Relaxed structures from a DFT study of these cases:
- bulk polar (Pca21) Hf0.5Zr0.5O2; ordered alloy, stress-free
- bulk bcc W; stress-free
- a shorted capacitor of polar (Pca21) Hf0.5Zr0.5O2 (001) between W(110) electrodes; 8 cation planes thick, ordered alloy, bcc W strained to fit the film, abrupt single-domain model

They can include metastable forms, forms that only their symmetry keeps from distorting, and reference structures, such as a clean host or a free molecule. Many lattices were held, and may come from another functional. Learned potentials proposed many of the starting structures, and made any amorphous part.

A periodic stack of film and electrode (24 Hf, 95 O, 55 W and 24 Zr atoms), relaxed in r2SCAN+rVV10 with its third lattice vector free:
198
Lattice="5.2453 0 0 0.0046 15.1053 0 0.6357 3.1241 31.7157" pbc="T T T"
Hf 5.105 10.029 0.063
O 3.379 0.944 0.65
O 0.76 6.619 0.587
O 3.388 11.004 0.63
O 0.759 1.558 0.741
O 3.443 5.98 0.761
O 0.82 11.624 0.802
O 1.407 8.988 1.096
O 4.014 13.61 1.13
O 4.006 3.531 1.169
O 1.362 4.039 1.167
O 4.039 8.619 1.186
O 1.375 14.101 1.151
Hf 0.161 7.608 2.443
Hf 0.164 2.611 2.472
Zr 2.79 4.927 2.504
Zr 2.761 10.023 2.46
Hf 0.166 12.714 2.478
Zr 2.782 15.061 2.451
O 1.925 6.664 3.123
O 4.552 0.922 3.18
O 1.929 1.648 3.174
O 4.562 5.947 3.2
O 4.536 11.002 3.154
O 1.911 11.706 3.204
O 3.866 3.576 3.73
O 1.216 3.985 3.727
O 3.833 8.635 3.695
O 1.184 9.009 3.666
O 3.848 13.671 3.703
O 1.214 14.071 3.716
Zr 2.449 2.6 5.023
Hf 5.077 4.943 5.014
Zr 2.454 7.638 4.983
Hf 5.07 9.99 4.974
Zr 2.452 12.688 5.014
Hf 5.07 15.023 5
O 3.307 0.881 5.676
O 0.672 1.621 5.694
O 3.302 5.915 5.652
O 0.681 6.658 5.677
O 3.319 10.963 5.664
O 0.68 11.688 5.698
O 4.027 8.615 6.233
O 1.383 9.025 6.22
O 4.018 3.575 6.261
O 1.374 3.985 6.257
O 4.025 13.647 6.256
O 1.376 14.06 6.26
Hf 0.162 2.617 7.533
Zr 2.786 4.963 7.532
Hf 0.169 7.66 7.509
Zr 2.788 10.001 7.516
Hf 0.17 12.693 7.531
Zr 2.792 15.029 7.542
O 4.561 0.904 8.215
O 1.938 1.658 8.173
O 4.568 5.944 8.186
O 1.94 6.702 8.161
O 4.556 10.99 8.219
O 1.935 11.725 8.191
O 3.862 3.583 8.779
O 1.219 3.996 8.779
O 3.864 8.625 8.769
O 1.216 9.038 8.766
O 3.869 13.65 8.792
O 1.221 14.065 8.802
Hf 5.065 4.947 10.038
Zr 2.449 7.65 10.04
Hf 5.07 9.99 10.046
Zr 2.445 2.602 10.057
Zr 2.45 12.687 10.068
Hf 5.064 15.016 10.066
O 0.652 1.642 10.691
O 3.286 5.906 10.669
O 0.658 6.681 10.683
O 3.304 10.961 10.727
O 0.679 11.702 10.741
O 3.283 15.962 10.693
O 4.007 3.569 11.297
O 1.358 3.993 11.298
O 4.01 8.618 11.301
O 1.375 9.034 11.298
O 4.007 13.637 11.332
O 1.368 14.061 11.349
Hf 5.412 7.647 12.535
Hf 5.409 2.612 12.557
Zr 2.789 4.949 12.561
Zr 2.789 10 12.591
Hf 5.416 12.692 12.581
Zr 2.799 15.036 12.61
O 1.967 1.698 13.134
O 4.584 5.911 13.168
O 1.945 6.705 13.153
O 4.605 10.945 13.227
O 4.62 15.943 13.166
O 1.923 11.724 13.285
O 3.874 3.553 13.814
O 1.223 4.01 13.823
O 3.877 8.577 13.835
O 1.235 9.018 13.823
O 3.889 13.606 13.88
O 1.233 14.047 13.916
Zr 2.407 2.662 15.076
Hf 5.035 4.963 15.061
Zr 2.401 7.576 15.072
Hf 5.045 9.903 15.059
Zr 2.447 12.701 15.148
Hf 5.05 15.054 15.102
O 3.227 15.963 15.516
O 0.627 1.699 15.572
O 3.208 5.825 15.581
O 3.358 10.944 15.577
O 0.588 6.7 15.683
O 0.801 11.509 16.035
O 3.97 3.542 16.364
O 1.253 4.074 16.387
O 3.883 8.62 16.393
O 1.286 8.957 16.378
O 3.942 13.739 16.409
O 1.284 14.016 16.514
Zr 2.662 10.015 17.541
Hf 5.247 12.617 17.536
Zr 2.742 15.21 17.543
Hf 5.416 2.649 17.555
Zr 2.816 4.786 17.633
Hf 5.318 7.744 17.612
O 2.132 2.032 17.829
O 4.754 15.863 17.867
O 4.146 6.202 18.044
O 3.365 11.863 17.953
O 1.498 6.355 18.423
W 2.158 2.239 19.948
W 4.924 15.824 19.942
W 0.79 10.41 20.026
W 3.183 11.829 19.969
W 4.475 3.557 20.126
W 1.568 4.936 20.121
W 4.094 6.31 20.09
W 1.376 7.709 20.103
W 3.719 9.057 20.104
W 2.633 14.527 20.249
W 5.579 13.147 20.253
W 0.731 2.843 22.246
W 3.104 4.241 22.273
W 5.513 5.631 22.284
W 2.656 7.002 22.28
W 5.058 8.373 22.279
W 2.194 9.764 22.266
W 4.567 11.103 22.305
W 1.7 12.457 22.342
W 4.08 13.856 22.321
W 1.213 15.273 22.301
W 3.602 16.61 22.278
W 4.562 3.558 24.481
W 1.696 4.923 24.472
W 4.084 6.308 24.485
W 1.23 7.692 24.476
W 3.602 9.047 24.495
W 0.75 10.409 24.509
W 3.147 11.785 24.508
W 5.528 13.177 24.513
W 2.646 14.552 24.515
W 5.03 15.923 24.501
W 2.181 17.298 24.48
W 0.731 2.869 26.732
W 3.114 4.221 26.678
W 5.531 5.618 26.665
W 2.651 6.973 26.67
W 5.021 8.367 26.712
W 2.173 9.742 26.727
W 4.56 11.077 26.742
W 1.69 12.453 26.711
W 4.075 13.844 26.718
W 1.23 15.263 26.744
W 3.606 16.605 26.725
W 4.522 3.632 28.824
W 4.046 6.195 28.763
W 1.285 7.706 28.779
W 5.58 13.181 28.836
W 2.742 14.489 28.775
W 1.618 4.911 28.937
W 3.092 11.649 28.941
W 2.16 17.388 28.941
W 3.62 8.949 28.955
W 0.663 10.274 28.975
W 5.032 15.827 28.991
O 1.992 13.122 30.198
O 4.832 11.858 30.298
O 3.988 17.342 30.302
O 1.315 6.482 30.456
O 3.921 7.37 30.478
O 1.209 16.507 30.55
Zr 3.041 5.738 31.65
Hf 5.672 8.041 31.642
Zr 3.061 15.794 31.637
Zr 3.166 10.669 31.71
Hf 5.701 18.177 31.675

A periodic stack of film and electrode (24 Hf, 95 O, 55 W and 24 Zr atoms), relaxed in r2SCAN+rVV10 with its third lattice vector free:
198
Lattice="5.2453 0 0 0.0046 15.1053 0 -0.2809 3.5991 31.7147" pbc="T T T"
Zr 2.532 7.536 0.011
Hf 5.099 10.013 0.088
O 3.387 0.941 0.642
O 0.757 6.616 0.605
O 3.382 10.966 0.666
O 0.78 11.672 0.717
O 0.751 1.543 0.751
O 3.434 5.967 0.783
O 1.407 8.993 1.12
O 4.051 13.611 1.126
O 1.389 14.077 1.066
O 4.001 3.521 1.184
O 1.354 4.032 1.186
O 4.041 8.59 1.217
Zr 2.787 15.057 2.43
Hf 0.164 2.604 2.485
Zr 2.791 4.911 2.522
Hf 0.171 7.589 2.471
Zr 2.783 9.979 2.496
Hf 0.168 12.686 2.464
O 1.935 6.651 3.145
O 4.544 0.907 3.171
O 1.93 1.634 3.171
O 4.571 5.924 3.212
O 4.564 10.97 3.15
O 1.928 11.696 3.152
O 3.87 3.557 3.745
O 1.22 3.969 3.743
O 3.858 8.601 3.727
O 1.204 8.993 3.695
O 3.849 13.651 3.683
O 1.214 14.058 3.674
Zr 2.45 2.582 5.033
Hf 5.079 4.925 5.032
Zr 2.457 7.617 5.015
Hf 5.076 9.961 4.997
Zr 2.458 12.664 4.992
Hf 5.073 15.003 4.984
O 3.312 10.932 5.644
O 3.31 0.857 5.662
O 0.672 1.603 5.688
O 3.304 5.894 5.668
O 0.684 6.641 5.696
O 0.681 11.676 5.666
O 1.379 9.008 6.247
O 4.026 13.622 6.234
O 1.379 14.039 6.228
O 4.017 3.554 6.272
O 1.375 3.967 6.27
O 4.024 8.591 6.259
Hf 0.165 2.599 7.538
Hf 0.173 7.642 7.538
Zr 2.797 9.976 7.535
Hf 0.17 12.667 7.513
Zr 2.79 15.006 7.526
Zr 2.787 4.945 7.552
O 1.941 1.639 8.168
O 4.573 5.923 8.2
O 1.942 6.682 8.185
O 4.571 10.953 8.194
O 1.943 11.71 8.157
O 4.566 15.987 8.197
O 3.868 3.564 8.79
O 1.22 3.978 8.789
O 3.873 8.595 8.793
O 1.229 9.019 8.795
O 3.868 13.625 8.769
O 1.222 14.044 8.767
Hf 5.07 14.992 10.039
Zr 2.448 2.59 10.057
Hf 5.071 4.938 10.058
Zr 2.447 7.636 10.079
Hf 5.067 9.958 10.063
Zr 2.448 12.652 10.051
O 0.658 1.618 10.694
O 3.287 5.886 10.68
O 0.663 6.665 10.719
O 3.289 10.911 10.684
O 0.659 11.693 10.689
O 3.296 15.953 10.682
O 4.006 3.557 11.31
O 1.367 3.976 11.304
O 4.009 8.583 11.332
O 1.361 9.02 11.343
O 4.012 13.617 11.298
O 1.365 14.042 11.296
Hf 0.165 2.599 12.548
Zr 2.789 4.951 12.58
Hf 0.182 7.643 12.597
Zr 2.806 9.981 12.606
Hf 0.169 12.659 12.56
Zr 2.793 14.997 12.565
O 1.973 11.751 13.145
O 1.94 1.645 13.167
O 4.609 5.876 13.176
O 1.977 6.716 13.181
O 4.613 10.905 13.186
O 4.579 15.972 13.197
O 3.883 3.534 13.841
O 1.237 3.971 13.82
O 3.876 13.607 13.823
O 1.225 14.057 13.83
O 3.907 8.568 13.871
O 1.261 9.033 13.909
Zr 2.436 2.534 15.063
Hf 5.062 4.896 15.05
Zr 2.451 7.646 15.129
Hf 5.06 9.97 15.117
Zr 2.411 12.699 15.081
Hf 5.041 15.002 15.071
O 3.3 5.867 15.593
O 0.65 6.673 15.63
O 3.25 10.917 15.56
O 0.645 11.725 15.608
O 3.235 15.89 15.625
O 0.625 16.718 15.719
O 1.345 3.874 16.345
O 3.946 3.584 16.412
O 3.943 8.669 16.415
O 3.978 13.589 16.378
O 1.269 14.109 16.401
O 1.304 8.954 16.554
Hf 0.027 7.507 17.531
Hf 0.121 2.634 17.574
Zr 2.707 4.928 17.569
Zr 2.761 10.139 17.552
Hf 0.177 12.691 17.567
Zr 2.829 14.831 17.652
O 4.753 10.81 17.917
O 2.131 12.069 17.873
O 0.778 5.677 17.996
O 3.355 6.806 18.02
O 4.135 16.273 18.079
O 1.493 16.367 18.468
W 0.745 5.344 19.995
W 3.223 6.812 20.039
W 4.908 10.797 19.981
W 2.147 12.288 19.971
W 1.351 2.656 20.139
W 4.083 16.363 20.13
W 3.674 3.997 20.167
W 4.468 13.617 20.168
W 1.556 14.989 20.155
W 0.275 8.146 20.306
W 2.605 9.498 20.293
W -0.193 3.328 22.312
W 2.182 4.711 22.298
W 4.561 6.057 22.328
W 1.69 7.399 22.347
W 1.2 10.241 22.343
W 3.583 11.576 22.319
W 0.718 12.911 22.293
W 3.09 14.298 22.313
W 0.252 15.69 22.326
W 2.644 17.046 22.335
W 4.064 8.824 22.359
W 3.6 4 24.524
W 0.738 5.363 24.524
W 3.128 6.747 24.522
W 0.262 8.14 24.528
W 2.62 9.511 24.544
W 5.006 10.885 24.538
W 2.162 12.258 24.525
W 4.546 13.626 24.53
W 1.68 14.986 24.537
W 4.069 16.372 24.543
W 1.222 17.742 24.523
W 2.155 4.66 26.733
W 4.569 6.051 26.703
W 1.689 7.425 26.716
W 4.056 8.824 26.749
W 0.713 12.913 26.74
W 3.101 14.295 26.742
W 0.261 15.697 26.742
W 2.647 17.053 26.745
W -0.224 3.314 26.779
W 1.201 10.21 26.76
W 3.582 11.543 26.772
W 3.089 6.643 28.791
W 0.317 8.166 28.796
W 1.685 15.017 28.839
W 3.592 4.061 28.872
W 4.577 13.668 28.864
W 0.66 5.371 28.978
W 2.661 9.413 28.987
W 4.934 10.743 29.015
W 2.104 12.141 28.957
W 4.043 16.33 28.978
W 1.213 17.712 29.017
O 1.015 13.589 30.213
O 3.841 12.346 30.331
O 3.119 17.774 30.355
O 0.37 6.947 30.484
O 2.979 7.843 30.495
Zr 2.118 6.208 31.659
Hf 4.746 8.512 31.664
Zr 2.199 16.242 31.665
Hf 4.8 18.652 31.661
